Relaxed structures from a DFT study of interstitial H in amorphous InGaZnO4 (cooled at 270 K/ps)

They can include metastable forms and reference structures, such as a clean host or a free molecule. Learned potentials proposed many of the starting structures, and made any amorphous part.

A periodic cell (Ga24HIn24O96Zn24, charge +1), relaxed in r2SCAN:
169
Lattice="13.0612 0 0 0 13.0612 0 0 0 13.0612" pbc="T T T"
In 2.175 12.224 0.046
Ga 1.311 2.598 0.236
O 2.192 4.287 0.189
O 10.698 0.004 0.327
O 9.562 6.045 0.312
O 12.595 1.891 0.549
Ga 6.558 3.925 0.504
In 7.6 7.02 0.524
O 10.737 10.108 0.491
O 3.593 10.852 0.614
Ga 11.764 11.588 0.63
O 8.524 8.885 0.82
In 11.495 6.128 1.085
O 5.763 8.382 1.114
O 7.775 12.139 1.201
In 6.915 10.212 1.504
O 5.174 4.081 1.693
O 7.896 3.818 1.783
O 11.873 7.987 1.79
Ga 11.537 1.029 1.873
In 5.724 0.035 1.959
O 1.729 2.687 2.127
O 2.209 12.659 2.085
In 3.186 4.415 2.179
O 11.423 4.422 2.186
In 10.051 9.134 2.256
O 12.126 12.299 2.345
O 9.841 1.566 2.536
Zn 9.657 3.62 2.488
O 3.414 8.402 2.485
O 6.943 6.638 2.576
O 5.412 11.162 2.632
Zn 8.648 13.047 2.62
O 4.389 1.458 2.665
Ga 5.153 7.586 2.733
O 1.156 10.151 2.715
In 3.39 10.516 2.698
Ga 2.614 1.242 2.808
O 1.433 5.421 2.792
Zn 6.641 4.77 2.968
Ga 12.953 8.883 2.979
In 0.108 3.803 3.125
O 8.223 10.015 3.247
O 4.235 6.1 3.429
O 6.99 0.63 3.529
O 12.309 1.823 3.486
In 0.828 12.023 3.545
O 9.556 7.734 3.837
O 11.476 9.744 3.824
In 2.312 7.062 3.862
Zn 7.698 7.989 3.857
Zn 4.946 2.529 4.201
O 5.861 8.554 4.165
O 0.428 7.758 4.285
O 1.735 0.851 4.403
O 3.343 3.639 4.361
O 9.451 12.514 4.371
Zn 11.092 11.545 4.519
O 9.713 3.651 4.618
O 2.928 11.402 4.614
In 9.854 1.507 4.711
O 6.244 4.026 4.705
Ga 10.449 8.642 5.146
In 8.097 10.853 5.139
Ga 0.015 1.506 5.226
O 12.668 12.526 5.201
Ga 6.63 0.59 5.328
O 0.103 3.577 5.26
In 4.629 5.296 5.386
O 4.884 1.113 5.583
Zn 7.994 3.762 5.555
O 2.517 5.911 5.741
O 2.778 8.505 5.716
O 8.031 1.716 5.913
Zn 11.25 3.856 5.894
O 9.988 10.294 5.886
In 3.036 0.211 6.023
Ga 5.668 8.638 5.985
In 2.087 3.82 6.088
Zn 12.999 8.053 6.074
Ga 3.034 10.255 6.072
O 11.351 1.742 6.198
O 11.199 7.424 6.209
O 7.478 9.07 6.306
O 6.965 12.114 6.32
O 5.439 6.9 6.528
O 1.551 1.674 6.742
O 4.772 10.109 6.687
Zn 0.015 11.737 6.914
Ga 2.531 7.228 7.046
O 1.96 11.499 7.046
O 4.152 4.126 7.126
O 12.427 9.876 7.155
O 7.807 4.326 7.391
H 8.521 12.517 7.476
O 10.756 4.656 7.579
O 0.815 7.431 7.655
Zn 10.662 10.683 7.732
Zn 5.633 11.517 7.71
Zn 5.971 3.966 7.841
Zn 7.941 1.677 7.886
Zn 10.817 6.671 7.883
Ga 8.079 8.738 8.038
O 4.043 12.847 7.997
O 1.444 4.157 8.121
O 11.734 12.365 8.208
In 11.081 1.301 8.296
O 8.86 13.001 8.255
O 6.185 2.118 8.36
O 9.054 7.244 8.415
O 3.5 6.813 8.542
Zn 5.503 6.84 8.494
Ga 1.311 2.161 8.564
Ga 9.203 4.326 8.58
O 9.05 10.187 8.634
Zn 12.607 4.538 8.731
In 0.481 9.195 8.733
Ga 4.654 1.342 8.817
O 12.587 2.604 8.8
O 9.413 2.47 8.964
O 6.5 8.428 9.031
O 2.558 9.479 9.018
In 3.278 4.686 9.098
In 2.455 11.642 9.147
O 3.17 2.453 9.329
O 5.447 5.079 9.432
O 1.373 0.493 9.503
O 11.789 6.086 9.514
O 6.183 11.426 9.559
In 8.211 11.686 9.844
Zn 12.683 12.674 10.035
O 0.516 10.965 10.062
O 8.68 5.035 10.258
Zn 8.973 7.043 10.322
In 2.827 7.772 10.335
O 4.969 0.862 10.582
O 2.167 5.745 10.633
O 0.102 8.44 10.644
O 11.388 0.903 10.652
Zn 9.424 1.74 10.839
Zn 6.697 4.773 10.81
Zn 2.83 1.14 10.863
Ga 6.282 8.753 10.861
Ga 11.996 7.088 11.012
O 3.075 11.994 11.119
O 8.04 0.45 11.204
O 4.704 7.867 11.261
O 10.43 7.973 11.331
In 5.116 11.851 11.398
O 7.841 8.05 11.54
O 9.052 10.921 11.545
O 0.435 3.257 11.59
Ga 0.777 9.891 11.613
Ga 6.403 1.291 11.697
Ga 11.938 2.244 11.873
Ga 1.133 4.998 11.933
O 6.758 3.021 11.955
O 10.277 3.026 11.96
Zn 9.458 4.688 12.091
O 2.241 8.883 12.061
O 5.951 10.128 12.123
Ga 9.48 9.286 12.246
O 12.689 6.034 12.387
O 6.729 5.487 12.587
O 2.283 1.185 12.658
O 0.312 11.233 12.8
Zn 8.983 12.435 12.771
O 5.612 0.204 12.955
In 4.127 8.99 12.995

A periodic cell (Ga24HIn24O96Zn24, charge +1), relaxed in HSE06:
169
Lattice="13.0612 0 0 0 13.0612 0 0 0 13.0612" pbc="T T T"
In 2.172 12.229 0.043
Ga 1.31 2.604 0.236
O 2.187 4.296 0.197
O 9.563 6.038 0.32
O 10.694 13.047 0.341
Ga 6.557 3.927 0.513
In 7.605 7.022 0.523
O 10.727 10.102 0.508
O 12.593 1.893 0.552
O 3.527 10.822 0.636
Ga 11.765 11.577 0.638
O 8.513 8.883 0.839
In 11.492 6.129 1.074
O 5.736 8.43 1.129
O 7.771 12.107 1.224
In 6.923 10.201 1.601
O 5.159 4.089 1.68
O 7.889 3.825 1.794
O 11.87 7.971 1.805
In 5.706 0.026 1.947
Ga 11.541 1.025 1.873
O 1.736 2.699 2.122
O 2.183 12.678 2.072
In 3.184 4.422 2.179
O 11.434 4.442 2.193
In 10.055 9.11 2.259
O 12.123 12.296 2.35
Zn 9.66 3.623 2.502
Zn 8.638 0 2.624
O 4.382 1.451 2.65
O 9.854 1.565 2.554
O 6.928 6.653 2.551
O 3.399 8.402 2.567
O 5.378 11.169 2.62
Ga 5.138 7.603 2.741
O 1.137 10.158 2.728
In 3.367 10.498 2.704
Ga 2.609 1.247 2.799
O 1.447 5.415 2.807
Zn 6.613 4.784 2.958
Ga 12.95 8.877 2.988
In 0.113 3.81 3.118
O 8.242 10.004 3.282
O 4.243 6.099 3.432
O 6.97 0.625 3.507
O 12.336 1.83 3.467
In 0.833 12.031 3.536
O 9.563 7.728 3.845
O 11.464 9.736 3.817
In 2.309 7.051 3.879
Zn 7.705 7.958 3.856
Zn 4.931 2.525 4.199
O 5.88 8.551 4.167
O 0.436 7.764 4.292
O 1.743 0.849 4.399
O 3.342 3.647 4.365
O 9.452 12.518 4.375
Zn 11.1 11.552 4.488
O 9.71 3.639 4.626
O 2.922 11.399 4.611
In 9.845 1.503 4.721
O 6.236 4.037 4.699
Ga 10.454 8.645 5.144
Ga 0.022 1.512 5.202
O 0.113 3.577 5.246
In 8.127 10.848 5.162
O 12.68 12.525 5.189
Ga 6.626 0.578 5.304
In 4.627 5.299 5.383
O 4.879 1.09 5.559
Zn 7.981 3.754 5.553
O 2.522 5.917 5.746
O 2.754 8.514 5.742
O 8.021 1.706 5.895
Zn 11.253 3.856 5.887
O 10.006 10.294 5.889
In 3.034 0.211 6.018
Ga 5.682 8.644 5.982
In 2.089 3.828 6.079
Zn 13.006 8.052 6.087
Ga 3.035 10.259 6.068
O 11.359 1.742 6.18
O 11.203 7.446 6.221
O 7.484 9.077 6.321
O 6.968 12.109 6.292
O 5.437 6.907 6.513
O 1.573 1.685 6.728
O 4.774 10.108 6.674
Zn 0.019 11.738 6.907
O 1.972 11.505 7.049
O 4.156 4.143 7.119
Ga 2.531 7.23 7.054
O 12.441 9.888 7.19
O 7.814 4.301 7.397
H 8.451 12.503 7.48
O 10.76 4.651 7.584
O 0.823 7.439 7.67
Zn 10.669 10.694 7.738
Zn 5.629 11.53 7.685
Zn 5.969 3.95 7.849
Zn 7.945 1.664 7.875
Zn 10.804 6.665 7.882
Ga 8.084 8.74 8.05
O 4.038 12.855 7.997
O 1.462 4.162 8.106
O 11.737 12.396 8.202
O 8.825 12.975 8.245
In 11.115 1.326 8.279
O 6.181 2.099 8.335
O 9.051 7.248 8.428
Ga 1.335 2.165 8.545
O 3.501 6.811 8.544
Zn 5.502 6.829 8.475
Ga 9.209 4.308 8.581
O 9.059 10.181 8.645
Zn 12.624 4.55 8.732
In 0.499 9.196 8.747
Ga 4.656 1.341 8.821
O 12.615 2.611 8.785
O 9.434 2.448 8.945
O 6.502 8.417 9.031
O 2.561 9.479 9.045
In 3.283 4.689 9.088
In 2.454 11.644 9.149
O 3.179 2.462 9.323
O 5.444 5.071 9.429
O 1.392 0.501 9.486
O 11.796 6.095 9.518
O 6.204 11.483 9.527
In 8.219 11.678 9.845
Zn 12.699 12.691 10.018
O 0.535 10.979 10.062
O 8.678 5.02 10.253
Zn 8.973 7.036 10.332
In 2.846 7.758 10.337
O 4.978 0.884 10.587
O 2.171 5.74 10.628
O 0.059 8.479 10.649
O 11.413 0.923 10.655
Zn 9.458 1.716 10.828
Zn 6.685 4.762 10.819
Zn 2.832 1.143 10.86
Ga 6.268 8.71 10.853
Ga 11.992 7.1 11.013
O 3.086 12.004 11.114
O 8.052 0.45 11.215
O 4.704 7.813 11.274
In 5.127 11.872 11.341
O 10.417 7.96 11.358
O 9.036 10.906 11.546
O 0.424 3.279 11.613
O 7.829 8.043 11.553
Ga 0.789 9.899 11.607
Ga 6.417 1.284 11.708
Ga 11.938 2.257 11.886
Ga 1.138 5.012 11.941
O 6.735 3.015 11.974
O 10.274 3.023 11.961
O 2.25 8.879 12.034
O 5.876 10.116 12.03
Zn 9.438 4.677 12.096
Ga 9.472 9.283 12.26
O 12.697 6.055 12.39
O 2.261 1.184 12.648
O 6.757 5.481 12.595
O 0.314 11.23 12.802
Zn 8.973 12.409 12.786
O 5.633 0.172 12.943
In 4.146 9.029 12.946

A periodic cell (Ga24HIn24O96Zn24, net moment 1 μB), relaxed in r2SCAN:
169
Lattice="13.0612 0 0 0 13.0612 0 0 0 13.0612" pbc="T T T"
In 2.128 12.229 0.053
Ga 1.295 2.607 0.238
O 2.157 4.299 0.201
O 9.485 6.027 0.301
O 10.682 0.011 0.354
Ga 6.526 3.963 0.516
In 7.517 7.054 0.493
O 10.686 10.11 0.484
O 12.577 1.911 0.551
O 3.524 10.832 0.61
Ga 11.726 11.576 0.642
O 8.484 8.871 0.791
In 11.42 6.121 1.081
O 5.687 8.334 1.114
O 7.756 12.18 1.186
In 6.875 10.233 1.422
O 5.144 4.077 1.711
O 7.866 3.826 1.79
O 11.84 7.978 1.775
Ga 11.525 1.031 1.884
In 5.727 0.062 1.999
O 1.723 2.689 2.129
O 2.186 12.664 2.089
In 3.16 4.417 2.201
O 11.378 4.434 2.22
In 10.006 9.131 2.24
O 12.106 12.291 2.353
Zn 9.617 3.607 2.532
O 9.837 1.567 2.575
O 6.91 6.644 2.582
O 3.371 8.394 2.565
O 5.388 11.171 2.59
Zn 8.641 13.055 2.603
O 4.361 1.444 2.717
O 1.133 10.138 2.722
In 3.38 10.496 2.705
Ga 2.586 1.242 2.831
O 1.405 5.415 2.818
Ga 5.109 7.578 2.755
Zn 6.623 4.778 2.992
Ga 12.922 8.867 2.972
In 0.082 3.807 3.139
O 8.181 10.017 3.202
O 4.199 6.081 3.449
O 12.346 1.817 3.456
In 0.814 12.007 3.542
O 6.992 0.676 3.556
O 9.525 7.742 3.828
Zn 7.661 8.017 3.849
O 11.448 9.735 3.804
In 2.277 7.057 3.903
Zn 4.918 2.531 4.23
O 5.811 8.563 4.178
O 0.386 7.75 4.29
O 9.424 12.486 4.345
O 1.718 0.821 4.422
O 3.302 3.628 4.384
Zn 11.079 11.534 4.502
O 2.958 11.371 4.635
O 9.647 3.603 4.657
O 6.212 4.005 4.713
In 9.752 1.465 4.765
Ga 10.432 8.63 5.142
In 8.091 10.846 5.117
Ga 13.039 1.479 5.214
O 12.654 12.505 5.194
Ga 6.578 0.565 5.348
O 0.075 3.542 5.282
In 4.592 5.275 5.403
O 4.849 1.137 5.633
Zn 7.934 3.706 5.626
O 2.717 8.498 5.746
O 2.473 5.889 5.776
Zn 11.209 3.795 5.923
O 9.985 10.296 5.87
In 3.037 0.181 6.039
O 7.976 1.655 6.014
Ga 5.688 8.604 6.008
In 2.058 3.789 6.121
Zn 12.981 8.105 6.084
Ga 3.068 10.232 6.104
O 11.316 1.693 6.18
O 11.192 7.41 6.195
O 7.522 9.003 6.227
O 6.763 11.989 6.169
O 5.416 6.865 6.518
O 1.567 1.649 6.76
O 4.774 10.025 6.797
Zn 0.056 11.701 6.888
O 4.128 4.096 7.146
Ga 2.48 7.219 7.072
O 12.423 9.87 7.128
O 1.998 11.507 7.058
O 7.739 4.491 7.362
O 10.72 4.618 7.594
O 0.766 7.428 7.681
Zn 10.598 10.831 7.699
Zn 5.965 3.962 7.839
Zn 5.69 11.446 7.794
Zn 10.864 6.626 7.872
Zn 7.897 1.281 8.007
Ga 8.137 8.671 7.959
O 4.109 12.775 8.056
O 1.42 4.089 8.182
O 11.845 12.336 8.209
In 10.983 1.22 8.293
O 6.218 2.13 8.347
H 6.921 12.882 8.35
O 9.108 7.195 8.396
O 9.218 12.962 8.375
O 3.485 6.784 8.538
Zn 5.501 6.808 8.492
Ga 1.279 2.118 8.572
Ga 9.117 4.323 8.554
O 9.061 10.119 8.614
Ga 4.695 1.315 8.82
O 12.53 2.52 8.755
Zn 12.535 4.444 8.773
In 0.416 9.205 8.753
O 9.289 2.483 8.922
O 6.557 8.351 8.909
O 2.508 9.466 8.989
In 3.264 4.657 9.121
In 2.471 11.616 9.174
O 3.216 2.406 9.357
O 5.41 5.053 9.446
O 1.388 0.477 9.523
O 11.804 6.042 9.526
O 6.217 10.979 9.771
In 8.281 11.693 9.768
Zn 12.688 12.671 10.042
O 0.54 10.962 10.105
O 8.627 5.061 10.254
Zn 8.882 7.086 10.295
In 2.842 7.791 10.302
O 5.091 0.768 10.553
O 11.393 0.884 10.685
O 2.195 5.757 10.667
O 0.019 8.456 10.663
Ga 6.321 9.097 10.656
Zn 9.422 1.735 10.774
Zn 6.679 4.786 10.814
Zn 2.837 1.121 10.863
Ga 11.947 7.068 11.014
O 4.742 8.179 11.083
O 3.1 12.014 11.143
O 8.034 0.46 11.227
O 10.373 7.924 11.354
O 7.793 8.227 11.439
O 9.085 10.955 11.509
In 5.126 11.879 11.546
O 0.422 3.266 11.572
Ga 0.756 9.858 11.644
Ga 6.432 1.319 11.725
Ga 11.926 2.243 11.87
O 10.268 3.036 11.908
Ga 1.11 5.013 11.934
O 6.74 3.059 11.967
Zn 9.453 4.696 12.048
O 2.221 8.831 12.061
Ga 9.414 9.29 12.198
O 6.016 10.223 12.341
O 12.65 6.023 12.397
O 2.258 1.188 12.65
O 6.609 5.534 12.587
O 0.286 11.205 12.829
Zn 8.975 12.449 12.75
In 4.154 9.024 12.93
O 5.565 0.323 13.014

A periodic cell (Ga24HIn24O96Zn24, net moment 1 μB), relaxed in HSE06:
169
Lattice="13.0612 0 0 0 13.0612 0 0 0 13.0612" pbc="T T T"
In 2.119 12.229 0.056
Ga 1.288 2.611 0.237
O 2.149 4.303 0.211
O 9.486 6.022 0.307
O 10.686 -0.001 0.352
Ga 6.512 3.971 0.517
In 7.513 7.05 0.509
O 10.668 10.11 0.504
O 12.569 1.919 0.551
O 3.441 10.788 0.635
Ga 11.724 11.566 0.643
O 8.466 8.865 0.802
In 11.416 6.13 1.07
O 5.651 8.339 1.122
O 7.749 12.159 1.197
In 6.858 10.229 1.43
O 5.122 4.089 1.696
O 7.851 3.836 1.79
O 11.823 7.973 1.789
Ga 11.519 1.028 1.872
In 5.699 0.051 2
O 1.718 2.695 2.127
O 2.16 12.681 2.081
In 3.152 4.419 2.206
O 11.386 4.454 2.217
In 9.992 9.127 2.244
O 12.103 12.295 2.347
Zn 9.615 3.614 2.524
Zn 8.618 -0.001 2.611
O 9.835 1.567 2.573
O 6.895 6.65 2.571
O 3.35 8.389 2.629
O 5.351 11.163 2.553
O 4.348 1.439 2.716
O 1.11 10.144 2.749
In 3.354 10.477 2.716
Ga 2.573 1.247 2.828
O 1.409 5.404 2.832
Ga 5.089 7.583 2.765
Zn 6.59 4.783 2.98
Ga 12.907 8.865 2.981
In 0.078 3.81 3.131
O 8.17 10.017 3.211
O 12.342 1.824 3.441
O 6.962 0.65 3.546
O 4.195 6.078 3.457
In 0.802 12.018 3.528
O 9.519 7.749 3.829
Zn 7.654 8.012 3.833
O 11.429 9.735 3.799
In 2.263 7.043 3.918
Zn 4.901 2.524 4.24
O 5.812 8.556 4.18
O 0.381 7.75 4.29
O 1.71 0.817 4.419
O 3.298 3.632 4.388
O 9.421 12.497 4.35
Zn 11.074 11.539 4.498
O 2.96 11.37 4.637
O 9.651 3.603 4.652
O 6.2 4.015 4.709
In 9.757 1.473 4.75
Ga 10.425 8.637 5.135
In 8.1 10.844 5.121
Ga 13.035 1.483 5.187
O 12.658 12.505 5.186
Ga 6.573 0.549 5.341
O 0.086 3.53 5.268
In 4.586 5.278 5.404
O 4.842 1.11 5.621
Zn 7.929 3.72 5.606
O 2.47 5.891 5.78
O 2.664 8.508 5.772
Zn 11.211 3.798 5.914
O 9.985 10.301 5.868
In 3.034 0.174 6.033
O 7.972 1.658 5.964
Ga 5.7 8.598 6.004
In 2.064 3.788 6.117
Zn 12.989 8.114 6.092
Ga 3.062 10.231 6.102
O 11.313 1.695 6.165
O 11.193 7.448 6.207
O 7.525 9.011 6.239
O 6.77 11.982 6.165
O 5.416 6.864 6.509
O 1.607 1.657 6.754
O 4.766 10.004 6.78
Zn 0.061 11.717 6.893
O 4.127 4.111 7.138
Ga 2.47 7.214 7.08
O 2.01 11.517 7.063
O 12.44 9.887 7.159
O 7.75 4.438 7.374
O 10.736 4.633 7.586
O 0.764 7.436 7.696
Zn 10.619 10.799 7.705
Zn 5.679 11.409 7.797
Zn 5.959 3.926 7.859
Zn 10.866 6.637 7.873
Zn 7.953 1.414 7.954
Ga 8.139 8.672 7.967
O 4.127 12.753 8.074
O 1.443 4.092 8.174
O 11.826 12.36 8.202
H 7.315 12.673 8.153
In 11.01 1.241 8.285
O 6.215 2.088 8.341
O 9.105 7.195 8.399
O 9.168 12.986 8.419
O 3.48 6.785 8.539
Zn 5.5 6.807 8.48
Ga 1.311 2.118 8.558
Ga 9.138 4.344 8.556
O 9.075 10.111 8.624
O 12.564 2.519 8.731
Ga 4.702 1.294 8.831
Zn 12.555 4.449 8.769
In 0.44 9.208 8.763
O 9.359 2.51 8.928
O 6.561 8.349 8.914
O 2.514 9.469 9.014
In 3.272 4.659 9.113
In 2.482 11.616 9.182
O 3.23 2.404 9.356
O 5.406 5.052 9.441
O 1.411 0.477 9.511
O 11.81 6.045 9.534
O 6.223 10.972 9.787
In 8.284 11.668 9.788
Zn 12.705 12.685 10.023
O 0.56 10.973 10.103
O 8.623 5.065 10.253
Zn 8.882 7.094 10.301
In 2.864 7.783 10.303
O 5.097 0.768 10.568
O 11.414 0.906 10.677
O 2.211 5.752 10.671
O 13.039 8.493 10.66
Ga 6.318 9.104 10.656
Zn 9.442 1.713 10.769
Zn 6.667 4.784 10.82
Zn 2.843 1.118 10.867
Ga 11.947 7.079 11.015
O 4.745 8.188 11.086
O 3.112 12.007 11.154
O 8.035 0.468 11.252
O 10.367 7.914 11.375
O 7.792 8.248 11.44
O 9.088 10.949 11.517
In 5.136 11.889 11.533
O 0.409 3.289 11.591
Ga 0.766 9.862 11.636
Ga 6.437 1.317 11.742
Ga 11.921 2.259 11.877
O 10.26 3.031 11.916
Ga 1.118 5.027 11.943
O 6.702 3.062 11.978
Zn 9.441 4.691 12.047
O 2.22 8.816 12.04
Ga 9.404 9.283 12.208
O 12.661 6.046 12.401
O 5.985 10.235 12.354
O 2.229 1.182 12.643
O 6.625 5.54 12.591
O 0.283 11.198 12.826
Zn 8.966 12.441 12.765
In 4.152 9.044 12.914
O 5.571 0.311 13.019

A periodic cell (Ga24HIn24O96Zn24, charge -1), relaxed in r2SCAN:
169
Lattice="13.0612 0 0 0 13.0612 0 0 0 13.0612" pbc="T T T"
In 2.097 12.22 0.057
Ga 1.297 2.611 0.222
O 2.171 4.301 0.186
O 10.662 0.019 0.344
O 9.499 6.013 0.319
O 12.578 1.917 0.542
Ga 6.537 3.935 0.513
In 7.522 7.043 0.512
O 10.642 10.14 0.485
O 3.475 10.804 0.624
Ga 11.711 11.585 0.623
O 8.488 8.856 0.809
In 11.432 6.147 1.078
O 5.685 8.248 1.132
O 7.75 12.189 1.183
In 6.867 10.223 1.429
O 5.161 4.087 1.711
O 7.879 3.804 1.785
O 11.828 8.009 1.783
Ga 11.538 1.038 1.873
In 5.731 0.058 1.991
O 1.725 2.692 2.114
O 2.178 12.671 2.086
In 3.174 4.409 2.191
O 11.397 4.458 2.22
In 10.002 9.15 2.264
O 12.126 12.305 2.325
Zn 9.638 3.626 2.518
Zn 8.65 0.034 2.567
O 9.859 1.594 2.559
O 6.964 6.633 2.63
O 3.386 8.389 2.558
O 5.382 11.174 2.6
O 4.36 1.453 2.689
O 1.133 10.137 2.736
In 3.381 10.494 2.719
Ga 2.587 1.247 2.823
O 1.427 5.414 2.798
Ga 5.134 7.561 2.781
Zn 6.654 4.768 2.992
Ga 12.918 8.874 2.993
In 0.096 3.814 3.134
O 8.18 10.025 3.187
O 7.003 0.756 3.501
O 12.358 1.827 3.453
O 4.216 6.074 3.453
In 0.817 12.012 3.543
O 11.463 9.766 3.835
In 2.297 7.051 3.894
O 9.552 7.817 3.908
Zn 7.682 8.013 3.899
Zn 4.927 2.534 4.204
O 5.821 8.573 4.185
O 0.392 7.703 4.255
O 9.436 12.51 4.307
O 1.734 0.831 4.419
O 3.309 3.628 4.369
Zn 11.087 11.566 4.522
O 9.661 3.623 4.648
O 2.955 11.366 4.636
In 9.776 1.484 4.747
O 6.226 4.001 4.71
In 8.105 10.847 5.09
Ga 13.054 1.491 5.217
Ga 10.481 8.702 5.224
O 12.664 12.537 5.183
Ga 6.59 0.579 5.289
O 0.089 3.56 5.274
In 4.614 5.271 5.406
O 4.86 1.144 5.604
Zn 7.949 3.712 5.627
O 2.494 5.889 5.767
O 2.733 8.496 5.754
Zn 11.222 3.812 5.92
O 10.003 10.383 5.925
In 3.047 0.19 6.043
O 7.99 1.657 5.98
Ga 5.692 8.626 6.019
O 6.746 11.991 6.043
In 2.076 3.792 6.118
Zn 13.04 8.055 6.063
Ga 3.07 10.236 6.12
O 11.329 1.716 6.174
O 11.219 7.411 6.208
O 7.534 9.003 6.225
O 5.428 6.875 6.503
O 1.573 1.666 6.754
O 4.787 10.052 6.808
Zn 0.051 11.651 6.852
O 12.599 9.806 6.963
O 4.146 4.091 7.135
Ga 2.496 7.209 7.079
O 2.013 11.521 7.052
O 7.749 4.49 7.364
O 10.732 4.626 7.593
O 0.783 7.364 7.699
Zn 10.308 11.229 7.732
Zn 5.982 3.904 7.85
Zn 5.713 11.525 7.751
Zn 10.876 6.637 7.883
Zn 7.942 1.253 7.953
Ga 8.121 8.686 7.976
O 4.079 12.802 8.033
O 1.438 4.101 8.176
O 11.901 12.346 8.178
In 11.012 1.239 8.3
O 6.26 2.09 8.382
O 9.137 7.237 8.411
O 9.301 12.95 8.361
O 3.512 6.773 8.539
Zn 5.527 6.763 8.471
H 6.815 12.631 8.508
Ga 1.308 2.122 8.575
Ga 9.13 4.313 8.556
O 8.94 10.185 8.619
In 0.402 9.198 8.701
Ga 4.723 1.299 8.822
O 12.559 2.534 8.761
Zn 12.561 4.461 8.77
O 9.315 2.486 8.936
O 6.567 8.285 8.935
O 2.502 9.451 8.975
In 3.28 4.65 9.121
In 2.482 11.608 9.164
O 3.233 2.413 9.35
O 5.421 5.022 9.443
O 1.411 0.484 9.528
O 11.79 6.029 9.548
In 8.075 11.736 9.748
O 6.068 10.82 9.94
Zn 12.707 12.676 10.021
O 0.543 10.959 10.069
O 8.629 5.062 10.251
Zn 8.861 7.094 10.298
In 2.85 7.792 10.294
O 5.025 0.726 10.567
O 13.055 8.473 10.623
O 11.409 0.888 10.681
O 2.196 5.758 10.659
Ga 6.281 9.05 10.689
Zn 9.415 1.721 10.771
Zn 6.684 4.758 10.813
Zn 2.874 1.097 10.865
Ga 11.932 7.089 11.013
O 8.005 0.471 11.221
O 4.726 8.115 11.15
O 3.058 11.97 11.162
O 10.354 7.933 11.371
O 7.768 8.202 11.472
O 8.992 10.954 11.471
O 0.408 3.289 11.578
Ga 0.757 9.863 11.603
In 5.072 11.798 11.617
Ga 6.383 1.286 11.71
Ga 11.919 2.25 11.863
O 10.255 3.03 11.912
Ga 1.112 5.029 11.932
O 6.68 3.029 11.964
Zn 9.452 4.702 12.044
O 2.2 8.819 12.054
Ga 9.37 9.308 12.193
O 12.664 6.058 12.4
O 5.974 10.179 12.492
O 2.244 1.181 12.64
O 6.671 5.501 12.587
Zn 8.961 12.427 12.727
O 0.261 11.198 12.801
O 5.529 0.298 13.013
In 4.124 8.972 12.992
